Relaxed surfaces of VC (Fm-3m)

Miller indices refer to the conventional cell with roughly a = 4.1 Å. A slab's termination, or an adsorbate's site, needn't be the most stable one. Unless it was free, the lattice is the bulk crystal's, which may come from another functional.

A (100) slab (4 C and 4 V atoms), relaxed in RPBE:
8
Lattice="2.9546 0 0 0 2.9546 0 0 0 20.8277" pbc="T T F"
C 1.477 1.477 7.237
V 0 0 7.413
C 0 0 9.339
V 1.477 1.477 9.422
V 0 0 11.406
C 1.477 1.477 11.489
V 1.477 1.477 13.415
C 0 0 13.59

A (100) slab with H added as an adsorbate (16 C, 1 H and 16 V atoms), relaxed in RPBE with the first 16 atoms held:
33
Lattice="5.9093 0 0 0 5.9093 0 0 0 20.8277" pbc="T T F"
C 1.477 1.477 5.987
C 4.432 1.477 5.987
C 1.477 4.432 5.987
C 4.432 4.432 5.987
V 0 0 6.163
V 2.955 0 6.163
V 0 2.955 6.163
V 2.955 2.955 6.163
C 0 0 8.089
C 2.955 0 8.089
C 0 2.955 8.089
C 2.955 2.955 8.089
V 1.477 1.477 8.172
V 4.432 1.477 8.172
V 1.477 4.432 8.172
V 4.432 4.432 8.172
V 0 0 10.075
V 2.955 0 10.163
C 1.473 1.474 10.24
C 4.436 1.474 10.24
V 0 2.956 10.163
V 2.955 2.956 10.167
C 1.473 4.437 10.241
C 4.437 4.437 10.241
V 1.495 1.496 12.163
V 4.415 1.496 12.163
V 1.495 4.416 12.163
V 4.415 4.416 12.163
C 2.955 0.001 12.343
C 0 2.956 12.343
C 2.955 2.956 12.373
C 0 0.001 12.699
H 0 0.001 13.821

A (100) slab (16 C and 16 V atoms), relaxed in RPBE with the first 16 atoms held:
32
Lattice="5.9093 0 0 0 5.9093 0 0 0 20.8277" pbc="T T F"
C 1.477 1.477 5.987
C 4.432 1.477 5.987
C 1.477 4.432 5.987
C 4.432 4.432 5.987
V 0 0 6.163
V 2.955 0 6.163
V 0 2.955 6.163
V 2.955 2.955 6.163
C 0 0 8.089
C 2.955 0 8.089
C 0 2.955 8.089
C 2.955 2.955 8.089
V 1.477 1.477 8.172
V 4.432 1.477 8.172
V 1.477 4.432 8.172
V 4.432 4.432 8.172
V 0 0 10.156
V 2.955 0 10.156
C 1.477 1.478 10.237
C 4.432 1.478 10.237
V 0 2.956 10.156
V 2.955 2.956 10.156
C 1.477 4.433 10.238
C 4.432 4.433 10.238
V 1.477 1.478 12.165
V 4.432 1.478 12.165
V 1.477 4.433 12.166
V 4.432 4.433 12.166
C 0 0.001 12.342
C 2.955 0.001 12.341
C 0 2.956 12.341
C 2.955 2.956 12.342
